Relaxed point defects in Al2O3 (Pbcn)

Each is one defect in a periodic cell, named by the atoms that it adds and removes. Nearby atoms may have rearranged, and its site needn't be the most stable one. Unless it was free, the lattice is the bulk crystal's, which may come from another functional.

Ag in place of one Al atom (AgAl79O120, charge +1, atomic moments summing to 0.9 μB), relaxed in r2SCAN:
200
Lattice="7.0183 -9.5964 4.9391 -7.0183 -9.5964 4.9391 7.0183 -4.7982 -9.8781" pbc="T T T"
O 8.104 -7.713 -7.909
Al 6.252 -8.416 -7.564
O 4.593 -9.084 -6.904
O 5.937 -6.682 -6.912
O 3.512 -11.762 -6.181
O 10.52 -11.757 -6.175
O 7.019 -9.356 -6.172
O 3.513 -6.957 -6.172
O 8.098 -11.482 -5.442
O 2.435 -9.073 -5.445
O 9.443 -9.076 -5.446
Al 4.303 -13.2 -5.11
Al 11.238 -13.2 -5.101
Al 6.259 -10.787 -5.094
Al 4.284 -8.379 -5.096
Al 6.248 -5.984 -5.079
Al 4.267 -3.592 -5.08
Al 7.784 -13.207 -4.785
Al 2.795 -10.784 -4.786
Al 9.752 -10.798 -4.787
Al 7.785 -8.409 -4.782
Al 2.743 -6.011 -4.782
Ag 0.792 -13.214 -4.711
O 4.619 -14.924 -4.425
O 11.598 -14.914 -4.443
O 5.936 -12.51 -4.434
O 4.593 -10.113 -4.434
O 5.94 -7.71 -4.438
O 4.592 -5.314 -4.432
O 7.03 -14.634 -3.704
O 3.485 -12.252 -3.721
O 10.504 -12.232 -3.702
O 7.017 -9.835 -3.702
O 3.515 -7.438 -3.705
O -0.1 -14.695 -3.645
O 8.102 -17.311 -2.974
O 2.405 -14.894 -3.003
O 9.448 -14.909 -2.972
O 8.097 -12.509 -2.972
O 2.433 -10.106 -2.974
O 9.443 -10.105 -2.973
O 1.084 -7.712 -2.975
O 2.433 -5.319 -2.972
O 1.081 -12.485 -2.835
Al 6.252 -17.999 -2.63
Al 4.295 -15.613 -2.63
Al 11.281 -15.608 -2.624
Al 6.258 -13.208 -2.624
Al 4.283 -10.806 -2.616
Al 6.256 -8.408 -2.62
Al 4.281 -6.014 -2.623
Al -0.827 -13.188 -2.547
Al 2.745 -17.988 -2.316
Al 9.763 -17.984 -2.316
Al 0.794 -15.607 -2.274
Al 7.788 -15.586 -2.314
Al 2.787 -13.198 -2.295
Al 9.747 -13.185 -2.304
Al 7.784 -10.785 -2.313
Al 0.767 -10.723 -2.289
Al 2.75 -8.381 -2.317
Al 0.772 -5.988 -2.315
Al 2.756 -3.602 -2.317
O 4.592 -18.679 -1.963
O 5.941 -16.282 -1.965
O 4.59 -13.886 -1.969
O 11.592 -13.884 -1.953
O 5.938 -11.485 -1.965
O 4.595 -9.083 -1.965
O 5.941 -6.687 -1.963
O -1.095 -11.462 -1.938
O 7.014 -18.943 -1.231
O 3.504 -16.545 -1.244
O -0.005 -14.161 -1.221
O 7.017 -14.157 -1.234
O 3.519 -11.759 -1.234
O 10.52 -11.761 -1.237
O 7.019 -9.359 -1.229
O -0.001 -9.342 -1.233
O 3.514 -6.961 -1.234
O 0.005 -4.559 -1.234
O 8.116 -20.948 -0.509
O 1.084 -16.279 -0.497
O 8.103 -16.279 -0.504
O 2.431 -13.884 -0.505
O 9.443 -13.883 -0.498
O 1.085 -11.477 -0.501
O 8.098 -11.482 -0.5
O 2.43 -9.085 -0.506
O 1.087 -6.682 -0.506
O 2.434 -4.287 -0.503
O 1.079 -1.877 -0.496
Al 6.215 -20.337 -0.156
Al 4.269 -17.97 -0.156
Al 6.256 -15.584 -0.153
Al 6.255 -10.788 -0.153
Al 4.276 -8.387 -0.158
Al -0.763 -5.987 -0.154
Al 4.287 -13.185 -0.142
Al -0.775 -10.783 -0.144
Al 7.791 -17.995 0.158
Al 2.749 -15.602 0.16
Al 0.772 -13.206 0.164
Al 7.786 -13.209 0.154
Al 2.75 -10.806 0.155
Al 0.771 -8.402 0.152
Al 2.745 -6.01 0.152
Al 0.776 -3.617 0.155
O 4.572 -19.692 0.505
O 5.935 -17.304 0.504
O 4.595 -14.908 0.504
O -1.079 -12.512 0.505
O 5.942 -12.51 0.51
O -2.425 -10.113 0.492
O 4.596 -10.108 0.505
O -1.075 -7.709 0.501
O 5.941 -7.709 0.508
O -1.087 -2.93 0.504
O 5.812 -22.044 0.59
O 7.006 -19.426 1.241
O 3.507 -17.027 1.232
O 0.003 -14.635 1.241
O 7.022 -14.636 1.236
O -3.503 -12.241 1.236
O 3.512 -12.234 1.234
O 0.01 -9.836 1.23
O 7.023 -9.837 1.244
O 3.514 -7.439 1.234
O 0.005 -5.038 1.235
O -4.58 -10.123 1.934
O 1.081 -17.308 1.968
O 2.431 -14.906 1.965
O 1.087 -12.509 1.963
O 8.109 -12.524 1.967
O 2.433 -10.11 1.965
O 1.084 -7.709 1.963
O 2.431 -5.314 1.965
Al 4.26 -20.39 2.322
Al 6.243 -17.99 2.314
Al 4.279 -15.602 2.316
Al -0.762 -13.21 2.318
Al 6.254 -13.217 2.315
Al -2.728 -10.814 2.307
Al 4.27 -10.806 2.312
Al -0.751 -8.406 2.309
Al 6.236 -8.386 2.286
Al -2.736 -6.01 2.312
Al 4.27 -6.006 2.316
Al 2.741 -17.976 2.623
Al 0.772 -15.585 2.626
Al 2.745 -13.185 2.622
Al 0.769 -10.787 2.621
Al 7.821 -10.817 2.6
Al -4.241 -8.398 2.59
Al 2.734 -8.384 2.612
Al 0.768 -5.986 2.624
O -2.39 -9.085 2.938
O 4.589 -18.67 2.97
O 5.939 -16.274 2.974
O -2.419 -13.891 2.974
O 4.593 -13.879 2.973
O -1.072 -11.487 2.972
O 5.94 -11.483 2.972
O 4.595 -9.081 2.974
O -1.076 -6.683 2.974
O 3.51 -16.551 3.699
O 0.007 -14.159 3.705
O -3.497 -11.775 3.694
O 3.514 -11.759 3.704
O 0.011 -9.359 3.703
O 6.981 -9.406 3.669
O -4.428 -9.18 4.313
O 2.431 -18.677 4.43
O 1.084 -16.282 4.444
O 2.431 -13.882 4.434
O 1.085 -11.486 4.434
O 2.427 -9.087 4.432
Al 4.284 -17.981 4.777
Al -0.765 -15.583 4.78
Al -2.731 -13.195 4.782
Al 4.268 -13.197 4.785
Al -0.753 -10.792 4.785
Al 6.214 -10.839 4.767
Al 2.747 -20.404 5.086
Al 0.778 -18.007 5.091
Al 2.748 -15.605 5.088
Al 0.771 -13.209 5.092
Al -4.246 -10.842 5.085
Al 2.736 -10.817 5.092
O -2.424 -14.913 5.445
O 4.594 -14.912 5.443
O -1.075 -12.516 5.443
O 3.512 -17.031 6.161
O -0.004 -14.636 6.173
O -3.504 -12.24 6.173
O 3.508 -12.238 6.173
O 1.082 -17.315 6.931
O 2.431 -14.908 6.9
Al 0.772 -15.574 7.538
O -1.078 -16.281 7.935

V in place of one Al atom (Al31O48V, atomic moments summing to 1.9 μB), loosely relaxed in r2SCAN:
80
Lattice="0 9.5964 0 -7.0183 4.7982 -4.9391 -7.0183 4.7982 4.9391" pbc="T T T"
O -7.018 9.356 -3.702
O -7.075 14.114 -3.662
O -4.605 4.291 -2.998
O -4.588 9.083 -2.977
O -5.936 11.476 -2.974
O -5.944 6.696 -2.884
Al -7.797 5.986 -2.603
Al -9.756 8.383 -2.634
Al -7.78 10.783 -2.628
Al -9.755 13.181 -2.63
Al -4.275 6.004 -2.315
Al -6.251 8.423 -2.299
Al -4.275 10.806 -2.321
Al -6.253 13.194 -2.303
O -8.104 7.714 -1.956
O -9.424 10.108 -1.995
O -8.101 12.497 -1.957
O -9.449 14.903 -1.966
O -3.514 2.64 -1.246
O -7.026 5.031 -1.222
O -10.523 7.43 -1.247
O -3.513 7.434 -1.241
O -7.015 9.837 -1.232
O -10.52 12.234 -1.245
O -11.516 10.062 -0.589
O -4.592 5.308 -0.511
O -5.938 7.717 -0.479
O -4.59 10.11 -0.511
O -5.935 12.504 -0.503
O -12.929 12.601 -0.517
O -11.6 14.922 -0.509
O -12.956 17.307 -0.501
Al -0.768 3.621 -0.158
Al -2.742 6.005 -0.163
Al -7.782 8.405 -0.151
Al -0.777 8.391 -0.156
Al -9.747 10.8 -0.174
Al -2.749 10.804 -0.16
Al -7.786 13.202 -0.155
Al -9.759 15.605 -0.158
Al -4.274 3.586 0.147
Al -11.284 8.372 0.139
Al -11.273 13.199 0.143
Al -6.249 5.984 0.157
Al -4.275 8.387 0.151
V -13.231 10.784 0.16
Al -6.249 10.783 0.155
Al -13.267 15.581 0.15
O -1.111 1.907 0.515
O -2.43 4.284 0.491
O -8.1 6.681 0.505
O -1.084 6.679 0.503
O -9.436 9.077 0.503
O -2.438 9.079 0.494
O -8.1 11.48 0.502
O -9.447 13.878 0.503
O -3.51 6.957 1.222
O -7.021 9.359 1.235
O -10.545 11.744 1.217
O -3.513 11.751 1.226
O -7.019 14.149 1.232
O -10.525 16.553 1.23
O -4.587 4.277 1.942
O -5.936 6.677 1.98
O -4.589 9.085 1.959
O -5.936 11.476 1.962
Al -7.79 5.986 2.306
Al -9.759 8.383 2.307
Al -7.794 10.781 2.307
Al -9.766 13.18 2.313
Al -4.255 5.999 2.599
Al -6.246 8.418 2.615
Al -4.272 10.805 2.618
Al -6.247 13.189 2.61
O -8.094 7.708 2.976
O -9.455 10.104 2.965
O -8.11 12.493 2.964
O -9.45 14.908 2.968
O -7.047 4.983 3.672
O -7.028 9.852 3.699

V in place of one Al atom (Al31O48V, charge -2, atomic moments summing to 3.3 μB), loosely relaxed in r2SCAN:
80
Lattice="0 9.5964 0 -7.0183 4.7982 -4.9391 -7.0183 4.7982 4.9391" pbc="T T T"
O -7.019 9.363 -3.695
O -7.11 14.073 -3.637
O -4.602 4.283 -2.994
O -4.588 9.088 -2.98
O -5.937 11.473 -2.972
O -5.928 6.719 -2.807
Al -7.759 5.987 -2.628
Al -9.744 8.384 -2.637
Al -7.777 10.783 -2.628
Al -9.747 13.181 -2.629
Al -4.29 6.009 -2.324
Al -6.245 8.424 -2.289
Al -4.272 10.806 -2.323
Al -6.258 13.193 -2.309
O -9.405 10.105 -2.007
O -9.444 14.906 -1.972
O -8.099 7.717 -1.945
O -8.105 12.483 -1.94
O -3.514 2.64 -1.245
O -7.029 5.025 -1.22
O -10.514 7.433 -1.25
O -3.519 7.437 -1.238
O -7.007 9.838 -1.229
O -10.521 12.233 -1.247
O -11.449 10.033 -0.609
O -12.931 12.681 -0.561
O -4.594 5.309 -0.509
O -4.591 10.112 -0.511
O -5.933 12.501 -0.507
O -11.595 14.936 -0.51
O -12.953 17.301 -0.503
O -5.94 7.729 -0.447
Al -0.742 3.603 -0.155
Al -2.743 6.007 -0.162
Al -0.764 8.41 -0.158
Al -9.755 10.785 -0.178
Al -2.743 10.809 -0.151
Al -7.794 13.197 -0.159
Al -9.756 15.604 -0.161
Al -7.777 8.399 -0.142
Al -4.274 3.589 0.147
Al -11.291 8.381 0.131
Al -11.299 13.19 0.131
Al -13.271 15.585 0.143
Al -6.252 5.981 0.155
Al -4.272 8.388 0.155
V -13.225 10.789 0.175
Al -6.246 10.786 0.156
O -1.14 1.917 0.539
O -2.428 4.283 0.484
O -8.098 6.674 0.508
O -1.089 6.686 0.506
O -9.415 9.067 0.516
O -2.451 9.076 0.489
O -8.1 11.472 0.497
O -9.451 13.875 0.497
O -3.515 6.954 1.228
O -7.016 9.364 1.241
O -10.54 11.747 1.217
O -3.528 11.755 1.226
O -7.014 14.139 1.209
O -10.527 16.555 1.228
O -4.586 4.274 1.934
O -5.943 6.673 1.979
O -4.585 9.089 1.956
O -5.938 11.478 1.958
Al -7.777 5.978 2.323
Al -9.76 8.383 2.308
Al -7.808 10.782 2.304
Al -9.77 13.177 2.308
Al -4.272 5.993 2.617
Al -6.241 8.423 2.621
Al -4.271 10.808 2.619
Al -6.258 13.193 2.603
O -8.097 7.711 2.973
O -9.468 10.105 2.962
O -8.127 12.478 2.951
O -9.461 14.91 2.966
O -7.061 4.937 3.627
O -7.048 9.88 3.697

V in place of one Al atom (Al31O48V, charge -1, atomic moments summing to 2.7 μB), loosely relaxed in r2SCAN:
80
Lattice="0 9.5964 0 -7.0183 4.7982 -4.9391 -7.0183 4.7982 4.9391" pbc="T T T"
O -7.018 9.362 -3.696
O -7.11 14.072 -3.638
O -4.603 4.283 -2.993
O -4.587 9.091 -2.981
O -5.935 11.474 -2.972
O -5.928 6.724 -2.807
Al -7.758 5.985 -2.63
Al -9.746 8.383 -2.638
Al -7.777 10.782 -2.629
Al -9.747 13.182 -2.631
Al -4.291 6.01 -2.323
Al -6.246 8.426 -2.287
Al -4.27 10.808 -2.323
Al -6.259 13.193 -2.31
O -9.403 10.102 -2.007
O -9.444 14.904 -1.97
O -8.101 7.714 -1.943
O -8.107 12.482 -1.94
O -3.515 2.64 -1.245
O -7.028 5.024 -1.219
O -10.514 7.432 -1.249
O -3.518 7.437 -1.237
O -7.007 9.838 -1.228
O -10.519 12.234 -1.248
O -11.449 10.032 -0.611
O -12.929 12.677 -0.56
O -4.593 5.308 -0.507
O -4.592 10.111 -0.512
O -5.933 12.5 -0.508
O -11.596 14.935 -0.51
O -12.951 17.298 -0.505
O -5.939 7.727 -0.446
Al -0.743 3.604 -0.156
Al -2.744 6.007 -0.163
Al -0.763 8.41 -0.161
Al -9.755 10.786 -0.18
Al -2.745 10.81 -0.153
Al -7.793 13.197 -0.161
Al -9.756 15.605 -0.162
Al -7.775 8.4 -0.143
Al -4.274 3.588 0.148
Al -11.29 8.382 0.132
Al -11.297 13.19 0.132
Al -13.272 15.584 0.144
Al -6.251 5.98 0.157
Al -4.272 8.388 0.156
V -13.227 10.787 0.177
Al -6.247 10.786 0.158
O -1.145 1.919 0.539
O -2.427 4.285 0.486
O -8.098 6.675 0.507
O -1.089 6.687 0.505
O -9.414 9.07 0.516
O -2.451 9.078 0.488
O -8.101 11.472 0.498
O -9.45 13.877 0.498
O -3.514 6.955 1.228
O -7.016 9.365 1.242
O -10.539 11.747 1.217
O -3.531 11.754 1.226
O -7.015 14.139 1.208
O -10.525 16.555 1.227
O -4.586 4.275 1.934
O -5.942 6.673 1.98
O -4.585 9.092 1.956
O -5.938 11.479 1.958
Al -7.777 5.976 2.32
Al -9.761 8.383 2.307
Al -7.808 10.782 2.305
Al -9.772 13.177 2.307
Al -4.269 5.993 2.618
Al -6.242 8.424 2.623
Al -4.27 10.809 2.622
Al -6.258 13.193 2.604
O -8.129 12.478 2.949
O -8.098 7.709 2.972
O -9.468 10.104 2.963
O -9.46 14.909 2.966
O -7.063 4.937 3.625
O -7.048 9.878 3.698

V in place of one Al atom (Al79O120V, charge +2), relaxed in r2SCAN:
200
Lattice="7.0183 -9.5964 4.9391 -7.0183 -9.5964 4.9391 7.0183 -4.7982 -9.8781" pbc="T T T"
O 8.102 -7.706 -7.919
Al 6.25 -8.415 -7.562
O 4.589 -9.087 -6.903
O 5.94 -6.68 -6.914
O 3.489 -11.772 -6.169
O 10.533 -11.759 -6.175
O 7.024 -9.358 -6.174
O 3.507 -6.969 -6.173
O 8.105 -11.483 -5.444
O 2.429 -9.109 -5.441
O 9.446 -9.08 -5.444
Al 4.366 -13.155 -5.1
Al 11.263 -13.198 -5.105
Al 6.278 -10.776 -5.093
Al 4.289 -8.377 -5.097
Al 6.244 -5.988 -5.083
Al 4.261 -3.594 -5.078
V 0.828 -13.208 -4.759
Al 7.792 -13.208 -4.785
Al 2.834 -10.777 -4.753
Al 9.756 -10.805 -4.787
Al 7.787 -8.405 -4.782
Al 2.738 -6.017 -4.782
O 4.562 -14.891 -4.452
O 11.613 -14.908 -4.432
O 5.961 -12.497 -4.424
O 4.604 -10.116 -4.431
O 5.941 -7.713 -4.438
O 4.587 -5.318 -4.433
O -0.033 -14.621 -3.701
O 7.008 -14.637 -3.705
O 3.515 -12.258 -3.714
O 10.54 -12.241 -3.703
O 7.024 -9.835 -3.698
O 3.509 -7.449 -3.708
O 8.095 -17.316 -2.976
O 2.409 -14.903 -2.991
O 9.443 -14.914 -2.976
O 1.07 -12.535 -2.973
O 8.107 -12.513 -2.968
O 2.434 -10.134 -2.972
O 9.447 -10.114 -2.969
O 1.079 -7.73 -2.978
O 2.429 -5.324 -2.972
Al 6.252 -18.001 -2.631
Al 4.298 -15.617 -2.615
Al 11.28 -15.617 -2.62
Al -0.829 -13.211 -2.58
Al 6.272 -13.21 -2.611
Al 4.303 -10.81 -2.596
Al 6.259 -8.407 -2.62
Al 4.274 -6.016 -2.626
Al 2.74 -17.989 -2.311
Al 9.759 -17.987 -2.318
Al 0.774 -15.599 -2.281
Al 7.785 -15.591 -2.316
Al 2.804 -13.211 -2.29
Al 9.757 -13.19 -2.311
Al 0.759 -10.761 -2.302
Al 7.79 -10.786 -2.309
Al 2.745 -8.391 -2.317
Al 0.768 -5.998 -2.317
Al 2.749 -3.606 -2.314
O 4.602 -18.685 -1.959
O 5.942 -16.288 -1.963
O 4.599 -13.892 -1.967
O 11.593 -13.893 -1.957
O -1.084 -11.486 -1.979
O 5.949 -11.489 -1.956
O 4.595 -9.087 -1.967
O 5.937 -6.684 -1.97
O 7.041 -18.995 -1.245
O 3.503 -16.551 -1.241
O 0.002 -14.154 -1.244
O 7.023 -14.163 -1.23
O 3.522 -11.769 -1.234
O 10.528 -11.762 -1.231
O -0.007 -9.363 -1.244
O 7.018 -9.363 -1.223
O 3.512 -6.967 -1.237
O 0 -4.563 -1.232
O 8.12 -21.156 -0.452
O 1.081 -16.278 -0.501
O 8.101 -16.294 -0.506
O 2.434 -13.886 -0.511
O 9.446 -13.886 -0.499
O 1.083 -11.49 -0.527
O 8.101 -11.481 -0.488
O 2.427 -9.092 -0.512
O 1.083 -6.688 -0.509
O 2.426 -4.281 -0.502
O 1.073 -1.864 -0.498
Al 6.173 -20.343 -0.171
Al 4.265 -17.973 -0.155
Al 4.272 -8.39 -0.161
Al -0.765 -5.99 -0.158
Al 6.261 -15.594 -0.149
Al 4.292 -13.189 -0.132
Al -0.774 -10.788 -0.148
Al 6.26 -10.787 -0.142
Al 0.768 -8.409 0.144
Al 2.741 -6.012 0.145
Al 7.793 -18.016 0.154
Al 2.746 -15.604 0.159
Al 0.77 -13.207 0.153
Al 7.79 -13.216 0.159
Al 2.743 -10.811 0.151
Al 0.765 -3.623 0.156
O 5.933 -22.092 0.495
O 4.572 -19.7 0.509
O 5.941 -17.327 0.495
O 4.598 -14.914 0.503
O -1.087 -12.511 0.496
O 5.945 -12.511 0.519
O -2.433 -10.108 0.512
O 4.598 -10.111 0.505
O -1.079 -7.714 0.501
O 5.94 -7.709 0.501
O -1.085 -2.926 0.506
O 7.026 -19.464 1.21
O 3.509 -17.031 1.232
O 0.002 -14.63 1.227
O 7.023 -14.642 1.236
O -3.514 -12.229 1.242
O 3.51 -12.232 1.235
O 0.005 -9.837 1.228
O 3.512 -7.443 1.233
O -0.002 -5.043 1.238
O 7.019 -9.825 1.27
O 1.082 -17.307 1.967
O 2.43 -14.906 1.961
O 1.082 -12.506 1.955
O 8.105 -12.526 1.971
O -4.597 -10.103 1.993
O 2.434 -10.109 1.964
O 1.079 -7.711 1.963
O 2.431 -5.313 1.964
Al 4.257 -20.399 2.323
Al 6.247 -18 2.309
Al 4.279 -15.604 2.313
Al -0.768 -13.206 2.308
Al 6.252 -13.221 2.319
Al -2.741 -10.815 2.321
Al 4.273 -10.806 2.312
Al -0.758 -8.404 2.304
Al 6.225 -8.386 2.277
Al -2.737 -6.001 2.304
Al 4.262 -6.004 2.304
Al 2.741 -17.979 2.62
Al 0.771 -15.58 2.616
Al 2.742 -13.184 2.619
Al 0.769 -10.787 2.616
Al 7.798 -10.83 2.606
Al -4.247 -8.369 2.56
Al 2.732 -8.385 2.612
Al 0.773 -5.988 2.619
O 4.59 -18.682 2.971
O 5.938 -16.283 2.968
O -2.43 -13.884 2.971
O 4.592 -13.879 2.972
O -1.085 -11.48 2.968
O 5.954 -11.469 2.984
O -2.446 -9.075 2.982
O 4.609 -9.084 2.976
O -1.093 -6.69 2.982
O 3.51 -16.557 3.696
O 0 -14.154 3.692
O -3.515 -11.759 3.71
O 3.518 -11.753 3.705
O -0.008 -9.353 3.703
O 7.001 -9.324 3.757
O 2.429 -18.679 4.443
O 1.083 -16.278 4.437
O 2.427 -13.878 4.429
O 1.08 -11.48 4.427
O -4.659 -9.08 4.44
O 2.43 -9.087 4.431
Al 4.286 -17.983 4.769
Al -0.776 -15.582 4.76
Al -2.734 -13.197 4.78
Al 4.266 -13.192 4.782
Al -0.764 -10.788 4.775
Al 6.212 -10.831 4.789
Al 2.748 -20.404 5.09
Al 0.772 -17.999 5.082
Al 2.748 -15.6 5.073
Al 0.764 -13.202 5.078
Al -4.261 -10.87 5.125
Al 2.733 -10.817 5.091
O -2.431 -14.914 5.439
O 4.589 -14.909 5.439
O -1.085 -12.502 5.436
O -0.018 -14.622 6.147
O 3.521 -17.021 6.157
O -3.496 -12.242 6.182
O 3.507 -12.238 6.173
O 1.085 -17.299 6.923
O 2.421 -14.913 6.899
Al 0.748 -15.559 7.486
O -1.07 -16.277 7.913

V in place of one Al atom (Al79O120V, charge +1, atomic moments summing to 0.9 μB), relaxed in r2SCAN:
200
Lattice="7.0183 -9.5964 4.9391 -7.0183 -9.5964 4.9391 7.0183 -4.7982 -9.8781" pbc="T T T"
O 8.101 -7.711 -7.914
Al 6.252 -8.413 -7.56
O 4.592 -9.085 -6.902
O 5.94 -6.686 -6.906
O 3.512 -11.764 -6.176
O 10.531 -11.756 -6.173
O 7.022 -9.357 -6.171
O 3.511 -6.961 -6.172
O 8.103 -11.483 -5.442
O 2.436 -9.082 -5.444
O 9.447 -9.081 -5.443
Al 4.324 -13.169 -5.104
Al 11.275 -13.192 -5.098
Al 6.266 -10.78 -5.093
Al 4.285 -8.379 -5.093
Al 6.25 -5.988 -5.087
Al 4.27 -3.592 -5.085
V 0.815 -13.199 -4.798
Al 7.79 -13.207 -4.783
Al 2.8 -10.781 -4.773
Al 9.758 -10.805 -4.785
Al 7.787 -8.406 -4.78
Al 2.743 -6.011 -4.783
O 4.578 -14.9 -4.446
O 11.606 -14.91 -4.436
O 5.947 -12.503 -4.431
O 4.598 -10.113 -4.431
O 5.94 -7.711 -4.434
O 4.591 -5.315 -4.434
O -0.035 -14.642 -3.689
O 7.013 -14.635 -3.705
O 3.501 -12.251 -3.716
O 10.531 -12.236 -3.703
O 7.022 -9.836 -3.698
O 3.511 -7.44 -3.703
O 8.099 -17.311 -2.973
O 2.418 -14.903 -2.993
O 9.447 -14.909 -2.975
O 8.101 -12.509 -2.971
O 2.435 -10.117 -2.973
O 9.448 -10.111 -2.971
O 1.085 -7.72 -2.976
O 2.428 -5.32 -2.972
O 1.065 -12.508 -2.943
Al 6.253 -18.001 -2.626
Al 4.285 -15.609 -2.622
Al 11.29 -15.609 -2.62
Al -0.795 -13.205 -2.595
Al 6.26 -13.208 -2.618
Al 4.286 -10.808 -2.608
Al 6.256 -8.407 -2.619
Al 4.277 -6.011 -2.624
Al 2.743 -17.985 -2.314
Al 9.763 -17.981 -2.317
Al 0.771 -15.591 -2.299
Al 7.787 -15.585 -2.318
Al 2.763 -13.196 -2.305
Al 9.757 -13.186 -2.313
Al 0.764 -10.767 -2.304
Al 7.789 -10.786 -2.31
Al 2.747 -8.389 -2.314
Al 0.768 -5.996 -2.315
Al 2.748 -3.601 -2.316
O 4.597 -18.68 -1.962
O 5.94 -16.282 -1.964
O 4.592 -13.886 -1.97
O 11.601 -13.884 -1.96
O -1.088 -11.48 -1.964
O 5.941 -11.486 -1.961
O 4.596 -9.084 -1.964
O 5.938 -6.684 -1.965
O 7.028 -18.966 -1.237
O 3.506 -16.551 -1.239
O -0.001 -14.157 -1.233
O 7.019 -14.162 -1.232
O 3.513 -11.763 -1.236
O 10.525 -11.761 -1.233
O -0.002 -9.357 -1.238
O 7.019 -9.359 -1.228
O 3.512 -6.961 -1.235
O 0.001 -4.562 -1.236
O 8.142 -21.062 -0.465
O 1.083 -16.28 -0.503
O 8.101 -16.284 -0.506
O 2.431 -13.884 -0.508
O 9.445 -13.884 -0.502
O 1.081 -11.481 -0.505
O 8.096 -11.482 -0.494
O 2.43 -9.086 -0.503
O 1.085 -6.685 -0.505
O 2.429 -4.285 -0.503
O 1.078 -1.881 -0.501
Al 6.212 -20.354 -0.157
Al 4.269 -17.976 -0.154
Al 4.276 -8.388 -0.157
Al -0.764 -5.989 -0.155
Al 6.255 -15.589 -0.149
Al 4.283 -13.187 -0.147
Al -0.771 -10.786 -0.149
Al 6.254 -10.785 -0.148
Al 0.769 -8.407 0.15
Al 7.792 -18.006 0.155
Al 2.744 -15.605 0.157
Al 0.769 -13.206 0.156
Al 7.786 -13.212 0.155
Al 2.743 -10.809 0.154
Al 2.744 -6.01 0.151
Al 0.768 -3.618 0.154
O 5.929 -22.094 0.509
O 4.58 -19.702 0.507
O 5.938 -17.317 0.5
O 4.593 -14.91 0.502
O -1.082 -12.51 0.501
O 5.941 -12.509 0.508
O -2.431 -10.108 0.504
O 4.594 -10.11 0.505
O -1.077 -7.712 0.503
O 5.941 -7.709 0.508
O -1.084 -2.924 0.508
O 7.02 -19.44 1.229
O 3.508 -17.032 1.234
O 0.002 -14.634 1.235
O 7.021 -14.639 1.237
O -3.51 -12.235 1.239
O 3.511 -12.235 1.234
O 0.002 -9.835 1.233
O 3.514 -7.437 1.235
O 0.002 -5.04 1.236
O 7.019 -9.83 1.254
O 1.083 -17.307 1.97
O 2.428 -14.907 1.964
O 1.083 -12.508 1.964
O 8.104 -12.523 1.967
O -4.593 -10.113 1.967
O 2.432 -10.109 1.966
O 1.082 -7.71 1.964
O 2.431 -5.313 1.967
Al 4.267 -20.4 2.323
Al 6.25 -17.999 2.313
Al 4.276 -15.604 2.313
Al -0.766 -13.207 2.312
Al 6.249 -13.216 2.314
Al -2.738 -10.814 2.313
Al 4.275 -10.809 2.313
Al -0.76 -8.407 2.31
Al 6.234 -8.395 2.296
Al -2.735 -6.005 2.311
Al 4.272 -6.006 2.314
Al 2.742 -17.981 2.624
Al 0.769 -15.583 2.623
Al 2.743 -13.185 2.621
Al 0.769 -10.785 2.62
Al 7.792 -10.819 2.61
Al -4.25 -8.383 2.581
Al 2.739 -8.384 2.618
Al 0.77 -5.987 2.624
O 4.591 -18.677 2.972
O 5.936 -16.28 2.972
O -2.426 -13.883 2.974
O 4.591 -13.882 2.972
O -1.08 -11.482 2.972
O 5.943 -11.484 2.978
O -2.43 -9.082 2.968
O 4.598 -9.084 2.975
O -1.081 -6.686 2.977
O 3.509 -16.553 3.699
O 0.002 -14.154 3.702
O -3.509 -11.762 3.702
O 3.513 -11.757 3.705
O -0.002 -9.356 3.706
O 6.993 -9.368 3.72
O 2.431 -18.679 4.441
O 1.084 -16.278 4.443
O 2.427 -13.879 4.434
O 1.081 -11.479 4.432
O -4.6 -9.1 4.387
O 2.43 -9.084 4.432
Al 4.284 -17.981 4.775
Al -0.768 -15.583 4.776
Al -2.738 -13.193 4.783
Al 4.27 -13.191 4.784
Al -0.765 -10.788 4.782
Al 6.226 -10.818 4.791
Al 2.744 -20.406 5.09
Al 0.772 -18.003 5.09
Al 2.747 -15.601 5.085
Al 0.766 -13.202 5.089
Al -4.264 -10.842 5.102
Al 2.738 -10.811 5.093
O -2.426 -14.912 5.444
O 4.592 -14.909 5.443
O -1.083 -12.508 5.441
O 3.516 -17.026 6.161
O -0.006 -14.629 6.165
O -3.502 -12.238 6.176
O 3.511 -12.235 6.172
O 1.083 -17.306 6.926
O 2.428 -14.91 6.906
Al 0.762 -15.568 7.533
O -1.069 -16.279 7.924
